Relaxed structures: amorphous SiO2/HfO2 with an oxide layer of 75% Cs and 25% Pa

Each slab has the added oxide between SiO2 below and HfO2 above. Learned potentials melted, quenched and relaxed it. DFT then relaxed only its middle, for up to 12 steps.

A slab (Cs6Hf24O104Pa2Si24), relaxed in r2SCAN:
160
Lattice="10.5 0 0 0 10.5 0 0 0 30" pbc="T T F"
O 4.387 8.602 5.092
O 2.157 7.042 5.232
O 7.006 9.18 5.257
O 1.742 9.541 5.31
O 4.971 0.527 5.502
O 9.665 8.575 5.519
Si 2.89 8.423 5.667
Si 5.517 9.542 5.809
O 5.868 2.868 5.946
O 10.315 5.756 5.912
O 10.125 0.453 6.04
O 2.182 4.626 5.971
O 7.888 6.806 6.016
O 8.047 4.34 6.116
Si 8.16 8.385 6.091
Si 0.329 9.527 6.129
Si 1.388 6 6.209
O 3.144 2.26 6.255
Si 4.702 1.822 6.413
O 0.4 2.81 6.43
Si 8.85 5.644 6.58
Si 1.938 3.24 6.734
Si 7.188 3.207 6.838
Si 9.874 1.693 7.011
O 8.286 2.009 6.994
O 3.113 8.473 7.284
O 5.635 9.435 7.422
O 1.496 6.551 7.741
O 8.072 8.752 7.685
O 0.643 9.047 7.667
O 4.987 1.571 8.006
O 8.966 5.626 8.204
Si 1.843 8.073 8.208
O 1.97 3.516 8.319
O 6.578 3.609 8.308
O 10.328 1.296 8.496
Si 6.776 9.222 8.549
O 7.247 0.132 9.13
Si 5.456 2.705 9.095
Si 0.677 2.665 9.224
O 10.211 3.913 9.437
Si 9.659 5.408 9.663
O 4.211 3.413 9.829
O 2.198 8.157 9.755
O 6.508 8.26 9.815
O 0.271 6.487 10.226
O 6.126 2.02 10.389
Si 7.146 0.83 10.558
O 0.73 2.086 10.782
O 8.567 1.477 10.857
O 8.632 5.292 10.916
Si 1.295 7.529 10.958
O 5.551 5.045 11.185
Si 7.052 8.653 11.303
Si 4.394 3.842 11.422
O 8.638 8.913 11.413
O 0.631 8.849 11.611
O 6.527 10.204 11.623
Si 9.856 1.901 11.708
O 3.008 4.632 11.831
O 2.306 7.037 12.113
O 6.517 7.465 12.242
Si 6.04 5.894 12.444
Si 9.845 9.397 12.423
O 9.396 3.254 12.527
Si 8.876 4.878 12.492
Cs 3.168 0.208 12.619
O 10.075 0.546 12.618
O 4.708 2.808 12.563
Si 3.034 5.811 12.935
O 7.329 5.112 13.13
O 9.942 5.732 13.288
O 4.657 6.09 13.339
O 9.642 8.733 13.842
O 2.238 5.626 14.305
Cs 6.575 1.662 14.451
O 1.921 8.753 14.707
Pa 0.551 7.163 14.885
Cs 6.872 7.927 15.291
O 4.41 10.178 15.491
Cs 10.442 3.689 15.82
O 9.526 6.816 16.035
Cs 4.389 4.549 16.091
Cs 9.619 9.991 16.376
Pa 3.121 9.194 16.551
O 8.467 1.955 16.723
O 1.629 7.38 16.828
O 4.652 7.606 16.858
O 1.579 0.585 16.985
O 3.619 0.348 18.541
O 6.824 5.79 18.491
O 6.667 0.527 18.582
Hf 1.757 1.617 18.638
Hf 8.299 1.881 18.602
O 10.422 2.631 18.648
O 3.378 2.928 18.566
O 6.591 3.075 18.625
O 10.286 5.577 18.555
O 3.294 5.745 18.559
O 6.96 8.261 18.587
O 10.265 8.176 18.68
O 3.155 8.295 18.739
Hf 5.067 6.999 18.779
Hf 1.519 6.864 18.875
Hf 8.592 6.841 18.952
Hf 5.078 1.664 19.138
O 8.842 0.153 19.704
O 1.465 0.151 19.991
Hf 10.351 4.162 20.102
Hf 3.285 4.355 20.126
Hf 6.776 4.426 20.142
Hf 6.884 9.592 20.058
Hf 10.336 9.426 20.22
Hf 3.36 9.611 20.204
O 5.047 5.5 20.316
O 1.533 5.417 20.36
O 8.56 5.487 20.399
O 8.52 2.976 20.504
O 5.093 8.242 20.472
O 5.113 0.248 20.576
O 1.627 2.918 20.582
O 1.551 8.147 20.634
O 8.55 8.201 20.625
O 5.024 2.984 20.664
O 3.313 4.094 22.27
O 6.815 4.091 22.27
O 10.313 4.093 22.269
O 3.32 9.339 22.266
O 6.814 9.343 22.268
O 10.321 9.344 22.265
O 3.316 1.566 22.456
O 6.811 1.565 22.461
O 10.314 1.568 22.463
O 3.314 6.814 22.466
O 6.818 6.813 22.458
O 10.31 6.817 22.464
Hf 1.565 2.683 22.749
Hf 1.563 7.93 22.749
Hf 5.067 7.931 22.75
Hf 8.563 7.933 22.749
Hf 5.063 2.685 22.751
Hf 8.562 2.683 22.751
Hf 3.316 0.095 23.847
Hf 10.315 0.095 23.849
Hf 6.813 0.097 23.852
Hf 3.311 5.345 23.856
Hf 6.814 5.347 23.853
Hf 10.309 5.345 23.854
O 1.561 4.049 24.225
O 5.061 4.053 24.226
O 8.562 4.053 24.225
O 1.568 9.3 24.22
O 5.067 9.302 24.222
O 8.568 9.306 24.217
O 1.568 1.241 24.273
O 5.062 1.246 24.279
O 8.562 1.246 24.278
O 1.558 6.492 24.279
O 5.067 6.494 24.277
O 8.56 6.497 24.284

A slab (Cs6Hf24O104Pa2Si24), relaxed in r2SCAN:
160
Lattice="10.5 0 0 0 10.5 0 0 0 30" pbc="T T F"
O 1.002 2.716 5.097
O 2.278 7.878 5.118
O 2.104 0.169 5.159
O 9.487 4.816 5.214
O 1.642 5.239 5.225
O 3.65 2.209 5.362
O 10.461 9.365 5.421
Si 0.465 4.179 5.639
Si 2.14 1.703 5.711
Si 1.547 9.244 5.7
O 4.192 6.049 5.804
Si 2.596 6.413 5.823
O 9.032 7.354 5.804
O 7.857 9.764 5.767
O 6.905 5.936 5.862
O 5.622 3.816 5.961
O 6.033 1.217 6.133
Si 8.516 5.862 6.075
Si 9.152 8.893 6.233
Si 4.952 2.414 6.309
Si 5.515 5.344 6.476
Si 6.982 0.121 6.836
O 0.287 3.91 7.229
O 2.01 1.713 7.347
O 1.738 9.137 7.304
O 2.138 6.531 7.378
O 8.753 5.523 7.639
O 6.092 9.52 7.665
O 8.085 0.843 7.819
O 4.447 2.524 7.86
O 9.304 9.105 7.868
O 5.449 5.414 8.112
O 3.814 0.083 8.227
Si 2.284 7.912 8.201
Si 9.769 4.477 8.329
Si 3.244 1.565 8.39
O 3.886 8.082 8.449
O 7.249 7.421 8.495
Si 4.805 9.402 8.636
O 9.02 3.052 8.758
Si 8.95 1.459 9.094
Si 6.289 6.34 9.146
Si 8.449 8.422 9.087
O 10.204 0.524 9.532
O 1.535 8.083 9.592
O 10.291 5.154 9.669
O 2.926 1.902 9.908
O 7.638 9.485 9.972
O 9.421 7.732 10.125
O 5.081 9.569 10.192
O 8.001 1.429 10.478
Cs 5.87 3.216 10.613
O 6.273 6.069 10.647
Pa 0.566 9.37 11.025
Si 7.894 10.478 11.224
Si 2.814 1.695 11.531
Pa 9.66 5.944 11.702
Si 5.049 9.921 11.762
O 1.465 0.935 11.914
O 8.398 4.517 11.897
O 4.106 0.751 11.998
O 3.079 3.258 12.048
O 2.363 8.771 12.084
O 9.219 10.132 12.064
O 6.553 10.454 12.153
O 0.908 4.775 12.349
O 3.27 6.101 12.329
O 0.115 7.717 12.301
O 4.802 8.512 12.536
Si 2.463 4.687 12.677
Si 3.338 7.736 12.897
Cs 9.805 2.406 13.451
Cs 6.087 5.686 13.64
O 8.896 6.244 14.102
O 2.654 4.36 14.264
O 3.229 7.729 14.464
Cs 0.829 9.126 14.829
O 0.692 5.918 15.311
Si 9.572 6.094 15.531
Si 1.824 4.788 15.587
O 1.05 3.483 16.212
O 9.055 4.82 16.439
O 2.936 5.388 16.581
O 9.412 7.352 16.564
Cs 5.592 8.476 16.575
O 8.401 9.851 16.935
O 8.981 2.015 17.413
Cs 3.812 2.236 17.387
Hf 10.065 3.672 17.631
Si 8.31 0.621 17.936
Hf 9.658 8.531 18.122
Hf 2.842 5.935 18.464
O 6.87 0.797 18.678
O 1.275 4.487 18.676
O 3.843 7.6 18.736
O 0.995 7.968 18.694
O 9.452 0.013 18.994
O 4.235 4.639 19.041
O 9.491 4.156 19.566
O 6.247 7.976 19.798
O 4.224 0.882 19.925
O 9.252 7.796 19.879
O 1.062 1.043 20.078
O 2.305 6.103 20.525
Hf 4.38 7.928 20.599
Hf 6.251 0.804 20.665
Hf 0.986 4.343 20.67
Hf 0.883 7.8 20.736
O 7.906 2.142 20.849
Hf 9.618 0.771 20.865
Hf 4.267 4.246 20.945
O 2.594 9.061 20.898
Hf 2.652 0.641 21.036
O 2.611 3.159 21.024
O 7.662 5.846 21.132
Hf 7.632 7.887 21.084
O 7.883 10.012 21.083
Hf 8.434 4.083 21.253
O 5.392 2.691 21.444
O 10.482 5.974 21.496
O 4.858 6.133 21.501
O 0.003 9.523 21.525
O 5.226 9.606 21.526
O 10.283 2.802 21.55
O 1.385 0.839 23.102
O 6.633 0.835 23.09
O 1.389 4.337 23.108
O 6.635 4.342 23.092
O 1.386 7.832 23.101
O 6.634 7.834 23.096
O 4.106 0.828 23.29
O 9.361 0.838 23.291
O 4.111 4.331 23.299
O 9.362 4.334 23.296
O 4.109 7.828 23.296
O 9.36 7.836 23.29
Hf 5.222 2.58 23.573
Hf 10.479 2.586 23.59
Hf 5.228 6.081 23.584
Hf 10.48 6.085 23.587
Hf 5.223 9.58 23.579
Hf 10.477 9.585 23.581
Hf 2.641 0.827 24.686
Hf 7.889 0.835 24.675
Hf 2.644 4.328 24.692
Hf 7.889 4.334 24.678
Hf 2.641 7.827 24.687
Hf 7.892 7.835 24.678
O 6.597 2.587 25.041
O 6.597 9.591 25.047
O 1.35 2.579 25.065
O 3.793 2.574 25.109
O 9.037 2.583 25.111
O 1.349 6.087 25.063
O 3.793 6.077 25.114
O 6.599 6.086 25.057
O 9.039 6.087 25.105
O 1.35 9.584 25.053
O 3.792 9.577 25.111
O 9.039 9.585 25.104

A slab (Cs6Hf24O104Pa2Si24), relaxed in r2SCAN:
160
Lattice="10.5 0 0 0 10.5 0 0 0 30" pbc="T T F"
O 3.56 4.599 5.01
O 1.228 3.155 5.213
O 5.62 2.829 5.337
O 6.222 5.467 5.265
O 1.014 5.761 5.363
O 0.452 0.403 5.608
O 6.392 0.08 5.721
Si 5.069 4.354 5.657
Si 2.032 4.522 5.662
O 8.871 6.285 5.678
O 6.923 8.059 5.786
O 0.21 8.219 5.868
Si 7.275 6.494 6.019
Si 0.953 1.858 6.174
Si 10.4 6.647 6.165
Si 6.131 1.59 6.289
Si 10.399 9.663 6.541
Si 7.186 9.444 6.6
O 8.786 9.761 6.711
O 2.431 1.623 6.784
O 7.603 1.926 6.848
O 10.278 2.245 7.228
O 4.848 4.446 7.264
O 2.263 4.556 7.274
O 5.017 1.381 7.442
O 8.531 4.134 7.604
O 7.056 6.276 7.611
Si 8.781 2.547 7.736
O 0.083 6.417 7.775
Si 3.51 1.493 7.976
O 0.661 9.747 7.986
O 6.623 9.384 8.136
Si 3.548 4.322 8.233
Si 7.683 5.137 8.542
O 3.064 0.186 8.785
O 3.448 2.837 8.88
O 8.568 2.073 9.256
Si 10.313 6.053 9.319
Si 1.655 10.025 9.261
O 6.565 4.402 9.431
O 3.593 5.387 9.405
O 8.742 5.785 9.549
O 0.585 4.693 9.813
Si 6.409 9.297 9.752
O 4.852 9.053 10.043
O 2.245 8.781 10.102
O 0.843 0.611 10.165
O 6.88 0.281 10.38
O 0.15 7.217 10.384
O 7.221 8.079 10.448
Si 7.87 1.553 10.607
Si 6.481 4.316 11.049
Si 3.701 5.386 11.024
Si 3.62 8.546 10.995
O 3.788 6.946 11.329
O 7.075 2.798 11.374
Si 0.888 4.36 11.382
O 4.92 4.391 11.473
O 9.106 1.09 11.56
Si 0.239 1.189 11.556
O 0.582 2.797 11.708
O 2.46 4.581 11.682
O 7.153 5.601 11.73
Si 7.285 7.258 11.902
Si 10.356 7.091 11.994
O 0.121 5.466 12.315
O 8.835 7.416 12.365
O 3.633 9.31 12.377
Cs 3.702 1.591 12.569
O 0.931 0.351 12.736
O 0.825 8.09 12.79
O 6.25 7.865 12.928
Si 0.662 9.485 13.731
Cs 7.314 0.198 13.806
O 3.731 6.403 14.264
O 9.696 9.628 14.267
Pa 4.368 8.213 14.38
O 1.845 9.378 14.835
O 4.751 10.085 15.128
Cs 1.367 5.561 15.486
O 5.888 7.926 16.018
Cs 4.723 2.642 16.439
O 3.302 8.141 16.733
Cs 8.585 8.987 16.672
Pa 1.703 9.34 17.186
Hf 5.096 9.301 17.239
O 0.337 0.322 17.417
O 0.44 7.501 17.356
O 3.588 0.231 17.646
O 6.427 0.214 17.744
Cs 7.169 5.86 17.71
O 4.869 4.96 18.912
O 5.027 8.043 18.933
O 1.822 2.506 19.147
O 8.77 2.484 19.127
O 1.914 5.343 19.062
O 5.279 2.203 19.249
O 2.031 7.93 19.247
O 8.828 10.423 19.23
Hf 0.292 6.733 19.304
O 8.976 7.594 19.27
Hf 7.167 1.146 19.394
O 1.765 10.494 19.386
Hf 0 1.06 19.482
Hf 3.428 1.214 19.525
Hf 3.597 6.339 19.54
O 10.295 4.922 20.297
O 7.081 4.761 20.479
Hf 5.297 3.81 20.62
Hf 1.738 3.852 20.634
Hf 8.739 8.929 20.701
O 6.853 10.134 20.653
Hf 8.709 3.72 20.772
Hf 5.404 8.776 20.809
O 3.811 10.165 20.753
Hf 1.871 9.117 20.863
O 3.527 4.955 21.033
O 0.014 10.136 20.997
O 7.083 2.311 21.2
O 0.091 2.432 21.159
O 3.479 2.444 21.178
O 0.263 7.626 21.169
O 3.632 7.603 21.234
O 7.067 7.691 21.271
O 1.822 3.552 22.871
O 5.325 3.555 22.868
O 8.816 3.558 22.872
O 1.838 8.801 22.864
O 5.332 8.805 22.864
O 8.824 8.806 22.87
O 1.827 1.026 23.06
O 5.331 1.029 23.059
O 8.829 1.028 23.062
O 1.83 6.274 23.063
O 5.331 6.276 23.066
O 8.83 6.28 23.073
Hf 3.579 2.143 23.348
Hf 0.078 2.142 23.353
Hf 7.079 2.147 23.351
Hf 0.083 7.389 23.353
Hf 3.582 7.392 23.35
Hf 7.079 7.395 23.356
Hf 1.833 10.054 24.449
Hf 5.332 10.057 24.448
Hf 1.828 4.806 24.456
Hf 5.327 4.806 24.456
Hf 8.826 4.807 24.46
Hf 8.83 10.059 24.453
O 0.072 3.51 24.826
O 3.577 3.512 24.823
O 7.071 3.514 24.829
O 0.087 8.76 24.82
O 3.586 8.763 24.821
O 7.076 8.765 24.828
O 0.08 0.701 24.879
O 3.58 0.705 24.873
O 7.082 0.708 24.876
O 0.082 5.952 24.886
O 3.576 5.955 24.881
O 7.077 5.957 24.885

A slab (Cs6Hf24O104Pa2Si24), relaxed in r2SCAN:
160
Lattice="10.5 0 0 0 10.5 0 0 0 30" pbc="T T F"
O 8.038 7.598 5.155
O 1.297 8.131 5.241
O 9.515 9.741 5.178
O 1.598 0.231 5.405
O 1.614 5.299 5.358
O 8.597 4.931 5.541
O 6.602 9.758 5.634
O 2.584 2.646 5.655
Si 0.568 9.525 5.738
Si 8.099 9.102 5.785
O 4.185 0.449 6.116
Si 8.619 6.443 6.119
Si 1.216 6.733 6.082
Si 2.69 1.112 6.238
O 0.085 3.268 6.153
Si 1.607 3.85 6.163
O 10.165 6.702 6.521
Si 9.147 3.828 6.616
O 7.977 2.748 6.782
Si 5.559 10.349 6.774
O 2.138 6.81 7.417
O 8.351 9.051 7.397
O 0.426 9.484 7.365
O 6.371 1.012 7.521
O 7.773 6.522 7.492
O 2.039 4.202 7.681
O 2.243 1.185 7.807
O 9.152 0.88 7.982
Si 7.746 1.691 7.978
O 5.19 9.317 8.006
O 9.245 4.48 8.125
Si 9.56 9.828 8.152
Si 2.451 5.575 8.429
Si 8.066 5.465 8.672
O 4.051 5.562 8.675
O 6.657 4.666 8.752
O 4.596 2.608 8.958
Si 3.233 1.613 9.109
O 7.312 2.292 9.406
Si 6.013 3.326 9.479
Si 4.554 9.315 9.485
O 3.701 0.161 9.649
O 3.8 7.861 9.684
O 9.883 9.677 9.699
O 1.641 5.677 9.834
O 8.39 6.102 10.086
Si 4.441 6.37 10.065
O 2.271 2.269 10.217
O 5.671 9.406 10.688
O 5.829 6.854 10.789
O 5.976 3.672 11.045
O 3.954 5.295 11.203
O 1.638 9.037 11.173
Si 0.006 9.277 11.156
O 9.921 7.805 11.349
Si 1.338 5.428 11.424
Cs 9.392 2.43 11.524
Si 9.107 6.46 11.492
O 10.225 5.291 11.65
Si 2.385 2.523 11.84
Si 5.52 8.162 11.75
O 1.716 4.001 12.06
Si 4.825 4.187 12.113
O 3.938 2.792 12.231
O 1.876 6.647 12.341
O 3.983 8.214 12.306
O 10.041 10.278 12.279
Si 2.353 8.224 12.401
O 1.634 1.446 12.699
O 8.248 6.524 12.823
O 6.416 8.334 13.04
Cs 6.059 0.808 13.385
O 5.413 4.59 13.487
O 1.932 8.817 13.833
Si 7.631 7.63 14.002
Pa 0.599 0.102 14.352
O 8.568 8.91 14.411
O 9.137 1.065 14.792
Cs 0.12 6.684 15.009
O 7.139 6.639 15.118
Cs 4.387 6.914 15.194
Cs 7.956 3.955 15.288
Cs 3.614 3.119 15.409
O 1.518 1.391 15.456
O 0.225 9.3 16.227
Pa 8.165 10.32 16.208
O 6.718 1.456 16.284
O 6.574 9.097 16.376
O 9.626 0.709 17.777
O 4.848 3.644 17.962
O 10.071 3.666 18.028
O 10.077 6.933 18.002
O 2.066 7.032 17.962
O 4.816 7.033 18.036
O 4.791 0.068 18.052
O 2.058 3.603 18.055
O 7.314 3.701 18.103
Hf 0.827 8.733 18.123
O 1.828 0.103 18.207
O 7.293 7.026 18.207
O 7.295 0 18.308
Hf 6.042 1.829 18.266
Hf 0.741 1.909 18.431
Hf 5.995 8.794 18.407
Hf 0.735 5.32 18.55
Hf 6.03 5.352 18.555
O 9.802 8.98 19.439
Hf 3.395 0.08 19.556
Hf 3.46 3.566 19.571
Hf 8.671 3.616 19.603
Hf 3.405 7.107 19.579
Hf 8.696 7.136 19.589
Hf 8.726 0.209 19.677
O 4.558 1.855 19.76
O 4.533 8.821 19.847
O 4.563 5.324 19.915
O 2.056 1.898 20.048
O 7.313 1.89 19.987
O 9.904 1.906 19.972
O 9.82 5.346 19.96
O 2.028 8.751 19.983
O 7.316 5.32 20.112
O 2.053 5.361 20.061
O 7.327 8.802 20.09
O 3.207 0.096 21.729
O 8.457 0.096 21.733
O 3.204 3.596 21.731
O 8.457 3.595 21.735
O 3.207 7.096 21.727
O 8.459 7.094 21.733
O 0.678 0.096 21.921
O 5.929 0.096 21.925
O 0.677 3.596 21.925
O 5.927 3.594 21.925
O 0.678 7.096 21.924
O 5.931 7.095 21.924
Hf 1.793 1.847 22.212
Hf 7.045 1.846 22.217
Hf 1.792 5.347 22.212
Hf 7.044 5.344 22.215
Hf 1.794 8.846 22.21
Hf 7.045 8.845 22.215
Hf 4.457 0.094 23.315
Hf 9.71 0.094 23.316
Hf 4.456 3.593 23.316
Hf 9.707 3.595 23.319
Hf 4.457 7.094 23.312
Hf 9.708 7.095 23.317
O 0.355 1.844 23.739
O 3.162 1.847 23.687
O 5.604 1.845 23.742
O 8.413 1.847 23.692
O 0.354 5.346 23.74
O 3.161 5.35 23.686
O 5.602 5.343 23.737
O 8.412 5.347 23.691
O 0.355 8.846 23.738
O 3.162 8.849 23.685
O 5.604 8.844 23.738
O 8.413 8.848 23.69

A slab (Cs6Hf24O104Pa2Si24), relaxed in r2SCAN:
160
Lattice="10.5 0 0 0 10.5 0 0 0 30" pbc="T T F"
O 3.55 8.438 5.023
O 6.117 7.909 5.085
O 0.806 8.001 5.218
O 8.722 7.001 5.256
O 2.307 5.9 5.464
Si 2.321 7.546 5.645
O 5.354 0.035 5.682
O 6.654 5.325 5.725
Si 4.986 8.916 5.71
Si 7.18 6.887 5.815
O 6.625 2.439 6.087
Si 10.06 7.42 6.122
Si 6.469 0.862 6.607
O 7.717 10.283 6.551
O 0.992 3.598 6.658
Si 6.401 3.985 6.668
Si 1.484 5.181 6.713
O 0.138 6.085 6.882
O 4.889 4.062 7.237
O 9.618 8.591 7.173
O 7.299 7.582 7.301
O 2.421 7.739 7.26
O 4.834 8.659 7.316
Si 8.091 9.01 7.538
O 7.447 4.266 7.867
O 2.571 5.163 7.939
Si 1.266 2.675 7.993
O 0.709 1.144 8.105
Si 3.432 8.661 8.11
O 2.777 10.134 8.103
O 6.251 1.048 8.232
O 2.889 2.609 8.184
Si 3.678 4.028 8.304
O 7.7 9.504 9.037
Si 1.515 0.071 9.055
O 0.624 3.5 9.223
Si 7.507 4.941 9.289
O 8.886 5.742 9.515
O 3.777 8.074 9.537
Si 6.832 0.306 9.589
O 0.664 9.292 9.645
O 4.186 4.308 9.824
O 6.242 5.87 9.761
O 7.497 3.688 10.312
O 2 0.782 10.408
O 5.555 10.416 10.482
O 7.892 1.034 10.586
Si 0.617 3.507 10.834
Si 5.064 5.29 10.761
Si 9.507 5.899 11.007
O 9.835 7.464 11.122
Si 3.471 7.847 11.095
Si 0.609 8.478 11.078
O 1.905 7.533 11.231
O 9.942 2.521 11.295
O 0.317 5.029 11.285
O 2.032 3.106 11.498
O 4.287 6.5 11.474
Si 2.357 1.535 11.801
Si 8.682 1.671 11.861
Si 7.339 4.085 11.876
O 5.8 4.561 12.034
Cs 7.211 8.236 12.016
O 3.917 9.11 11.964
Si 4.896 10.468 12.033
O 3.906 1.272 12.097
O 8.352 5.384 12.087
O 0.487 9.342 12.39
O 7.749 2.764 12.682
O 9.244 0.586 12.878
O 1.404 1.135 13.033
O 5.954 10.366 13.159
Si 0.215 0.073 13.446
O 0.226 10.176 14.945
Cs 1.631 4.038 15.491
Cs 6.978 8.216 15.663
Cs 7.264 3.611 15.915
O 9.626 2.19 16.088
O 4.441 3.958 16.332
Cs 0.307 7.527 16.492
Cs 4.056 0.813 16.692
Pa 10.45 0.777 17.152
O 8.755 9.851 17.435
O 1.532 2.272 17.577
O 1.444 9.811 17.605
O 2.633 6.042 17.665
O 6.177 6.175 17.694
Hf 4.41 5.107 17.791
O 5.934 9.303 17.757
Pa 7.26 9.8 19.076
O 5.881 1.156 19.287
O 8.493 1.236 19.337
O 5.784 4.172 19.292
O 8.213 7.69 19.341
O 0.576 7.764 19.313
O 0.551 0.843 19.436
O 3.26 4.228 19.356
O 8.357 4.323 19.38
O 0.693 4.442 19.366
O 3.103 0.832 19.473
Hf 7.133 5.967 19.484
O 3.135 7.954 19.486
Hf 1.776 2.607 19.575
Hf 1.851 6.148 19.62
Hf 1.784 9.581 19.627
Hf 7.077 2.668 19.917
O 5.549 6.285 20.681
O 5.581 9.498 20.695
Hf 4.489 0.841 20.889
Hf 9.793 4.415 20.926
Hf 9.676 7.821 20.887
Hf 9.733 0.874 20.983
Hf 4.45 4.288 20.987
Hf 4.372 7.94 21.002
O 0.361 2.644 21.12
O 0.347 9.55 21.119
O 0.347 6.148 21.199
O 8.339 9.698 21.235
O 3.105 2.65 21.353
O 5.643 2.623 21.351
O 3.083 6.041 21.351
O 8.3 6.069 21.367
O 3.106 9.659 21.437
O 8.355 2.642 21.471
O 4.226 0.88 23.062
O 9.475 0.878 23.06
O 4.226 4.369 23.06
O 9.475 4.375 23.06
O 4.229 7.87 23.056
O 9.481 7.872 23.06
O 6.952 7.871 23.248
O 1.696 0.873 23.251
O 6.946 0.874 23.254
O 1.697 4.372 23.251
O 6.947 4.372 23.256
O 1.701 7.873 23.258
Hf 2.816 2.624 23.543
Hf 8.065 2.623 23.543
Hf 2.816 6.121 23.538
Hf 8.067 6.122 23.542
Hf 2.812 9.624 23.541
Hf 8.064 9.625 23.536
Hf 0.227 0.873 24.645
Hf 5.478 0.873 24.647
Hf 0.229 4.372 24.645
Hf 5.478 4.371 24.648
Hf 0.228 7.872 24.647
Hf 5.481 7.87 24.64
O 4.182 2.63 25.021
O 9.433 2.63 25.018
O 4.185 6.123 25.011
O 9.435 6.125 25.017
O 4.181 9.625 25.012
O 9.429 9.627 25.013
O 1.376 2.62 25.068
O 6.626 2.619 25.072
O 1.377 6.12 25.068
O 6.628 6.124 25.069
O 1.372 9.624 25.07
O 6.622 9.62 25.061

A slab (Cs6Hf24O104Pa2Si24), relaxed in r2SCAN:
160
Lattice="10.5 0 0 0 10.5 0 0 0 30" pbc="T T F"
O 10.174 3.996 5.044
O 0.719 6.55 5.112
O 10.313 9.225 5.204
O 7.575 3.194 5.346
O 9.475 1.37 5.435
O 2.319 4.42 5.422
O 6.128 1.006 5.522
O 4.923 3.544 5.696
Si 0.816 5 5.676
Si 9.132 2.937 5.752
Si 0.765 8.012 5.815
O 2.261 8.677 5.875
Si 6.217 2.586 6.023
O 4.152 6.164 5.964
Si 10.264 0.127 6.089
O 5.412 8.695 6.098
Si 3.755 4.588 6.195
O 3.888 0.28 6.275
O 1.303 0.606 6.305
Si 5.433 10.312 6.416
Si 2.505 10.096 6.678
Si 4.936 7.294 6.841
O 0.504 5.069 7.274
O 6.242 6.45 7.288
O 9.269 3.171 7.356
O 0.287 7.834 7.36
O 6.409 2.52 7.648
O 9.679 10.195 7.551
O 8.171 8.088 7.709
O 3.454 4.271 7.759
O 6.099 10.469 7.899
Si 9.75 4.507 8.141
O 4.032 7.667 8.145
Si 9.619 8.668 8.109
O 8.523 5.543 8.268
Si 7.463 6.754 8.281
O 2.544 9.824 8.27
Si 6.594 1.3 8.709
Si 3.362 8.737 9.16
O 8.072 1.21 9.314
Si 3.257 4.248 9.323
O 10.211 4.159 9.657
O 6.814 6.989 9.738
O 9.864 8.463 9.693
O 2.27 2.976 9.825
O 2.114 5.328 9.838
O 5.578 1.628 9.939
O 4.635 4.381 10.107
O 4.504 9.465 10.082
Si 1.155 4.083 10.348
O 2.387 8.043 10.255
Si 8.623 1.043 10.852
O 9.956 1.75 11.248
O 8.428 9.956 11.205
Si 6.904 7.088 11.343
Si 9.437 8.663 11.277
O 4.237 6.465 11.357
Si 5.843 1.825 11.527
Si 2.992 7.423 11.633
Si 4.873 4.856 11.682
O 8.474 7.341 11.716
Si 4.905 9.425 11.657
O 7.431 1.708 11.816
O 6.142 8.417 11.927
O 1.086 4.173 11.968
O 6.38 5.653 12.007
Cs 1.863 0.802 12.104
O 5.453 3.253 12.133
O 5.142 0.454 12.204
O 3.614 8.753 12.444
O 0.058 8.895 12.35
O 1.944 6.632 12.598
O 3.624 4.607 12.825
Cs 8.778 4.096 12.937
Si 2.075 5.034 12.968
Cs 8.665 0.398 14.231
O 1.459 4.799 14.427
Cs 0.376 7.634 14.873
Cs 5.568 6.489 14.962
O 7.113 8.896 15.655
O 1.063 1.562 15.933
Pa 1.386 3.731 16.389
O 3.533 3.735 16.456
O 9.725 3.712 16.499
O 6.581 4.101 16.594
Cs 4.577 10.258 16.55
O 8.397 6.503 16.767
O 9.501 9.977 16.952
Hf 8.125 8.463 17.16
Hf 8.283 4.71 17.472
O 1.249 5.642 17.46
Hf 0.405 0.674 17.592
Hf 5.008 3.817 17.761
O 1.412 2.588 18.251
O 1.697 9.903 18.437
O 6.693 8.547 18.497
O 4.757 2.021 18.568
O 4.257 5.242 18.853
O 9.948 7.94 18.945
O 9.57 5.021 19.149
O 9.882 1.471 19.209
O 7.117 4.543 19.236
Hf 0.654 6.277 19.225
O 4.138 8.841 19.21
Hf 1.029 2.617 20.146
O 1.689 4.529 20.247
O 2.2 7.205 20.224
Hf 5.924 8.497 20.3
Pa 2.576 9.41 20.282
O 2.463 1.147 20.41
O 6.821 1.947 20.431
Hf 4.856 1.714 20.482
Hf 3.553 5.391 20.643
O 7.58 9.84 20.62
Hf 8.306 5.205 20.682
O 7.491 7.073 20.671
Hf 9.092 8.447 20.687
Hf 8.574 1.222 20.751
O 9.764 3.124 21.195
O 4.499 3.53 21.172
O 9.983 6.631 21.213
O 4.814 6.901 21.2
O 4.798 10.222 21.16
O 10.116 10.182 21.215
O 3.438 1.559 22.847
O 3.43 5.045 22.85
O 3.437 8.549 22.849
O 8.689 8.549 22.849
O 8.689 1.561 22.851
O 8.68 5.045 22.851
O 0.713 1.551 23.041
O 5.963 1.554 23.044
O 0.706 5.048 23.046
O 0.713 8.546 23.038
O 5.959 8.55 23.045
O 5.956 5.053 23.05
Hf 4.842 3.302 23.336
Hf 10.089 3.298 23.337
Hf 4.843 6.801 23.337
Hf 10.094 6.797 23.334
Hf 4.848 10.304 23.333
Hf 10.099 10.298 23.331
Hf 2.18 1.55 24.429
Hf 7.431 1.553 24.434
Hf 2.175 5.046 24.433
Hf 7.426 5.051 24.437
Hf 2.179 8.546 24.429
Hf 7.429 8.55 24.431
O 3.466 3.299 24.807
O 8.716 3.302 24.812
O 3.467 6.798 24.804
O 8.719 6.799 24.802
O 3.471 10.302 24.798
O 8.722 10.303 24.798
O 1.025 3.297 24.863
O 6.275 3.302 24.866
O 1.028 6.799 24.862
O 6.278 6.805 24.867
O 1.032 10.296 24.856
O 6.282 10.302 24.859
